Relaxed surfaces of TaNbO4 (C2/m)

Miller indices refer to the conventional cell with roughly a = 13.2 Å, b = 3.9 Å, c = 6.8 Å, beta = 111.5°. A slab's termination, or an adsorbate's site, needn't be the most stable one. Unless it was free, the lattice is the bulk crystal's, which may come from another functional.

A (010) slab (12 Nb, 48 O and 12 Ta atoms), relaxed in r2SCAN:
72
Lattice="6.8745 0 0 1.897 12.2154 0 0 0 24.5793" pbc="T T F"
O 2.156 0.834 6.865
O 6.615 11.382 6.865
O 6.165 1.532 7.429
O 7.43 4.108 7.384
O 1.341 8.107 7.384
O 2.607 10.684 7.429
Nb 4.082 1.078 7.585
Ta 0.944 2.307 7.59
O 3.115 3.019 7.572
O 5.657 9.197 7.572
Ta 7.827 9.908 7.59
Nb 4.689 11.138 7.585
Nb 7.158 5.045 9.224
Nb 1.613 7.171 9.224
Ta 3.536 3.701 9.309
O 5.154 4.449 9.253
O 2.405 5.26 9.278
O 6.367 6.955 9.278
O 3.617 7.766 9.253
Ta 5.236 8.515 9.309
O 1.173 2.539 9.446
O 7.599 9.677 9.446
O 4.075 1.679 9.484
O 4.696 10.537 9.484
O 7.353 4.355 11.172
O 1.419 7.86 11.172
O 3.152 3.219 11.285
O 5.62 8.997 11.285
Ta 0.859 2.343 11.416
Ta 7.913 9.873 11.416
O 1.965 0.783 11.471
Nb 4.07 1.077 11.458
O 6.09 1.666 11.503
O 2.682 10.549 11.503
Nb 4.702 11.138 11.458
O 6.807 11.432 11.471
O 5.17 4.441 13.076
Nb 7.19 5.031 13.121
O 2.421 5.324 13.108
O 6.351 6.891 13.108
Nb 1.581 7.185 13.121
O 3.601 7.774 13.076
Ta 3.527 3.765 13.164
Ta 5.245 8.45 13.164
O 1.234 2.889 13.295
O 7.538 9.326 13.295
O 3.907 1.753 13.407
O 4.864 10.463 13.407
O 3.213 3.569 15.133
O 7.185 4.429 15.095
O 1.586 7.786 15.095
O 5.558 8.646 15.133
O 1.981 0.847 15.301
O 6.106 1.659 15.326
Ta 0.85 2.407 15.27
Ta 7.921 9.809 15.27
O 2.666 10.557 15.326
O 6.79 11.368 15.301
Nb 4.102 1.063 15.355
Nb 4.67 11.153 15.355
O 1.271 3.089 17.008
Ta 3.441 3.8 16.99
Nb 7.178 5.03 16.994
Nb 1.593 7.186 16.994
Ta 5.33 8.415 16.99
O 7.501 9.126 17.008
O 3.83 1.999 17.195
O 5.096 4.576 17.15
O 3.676 7.64 17.15
O 4.942 10.216 17.195
O 2.229 5.274 17.714
O 6.542 6.942 17.714
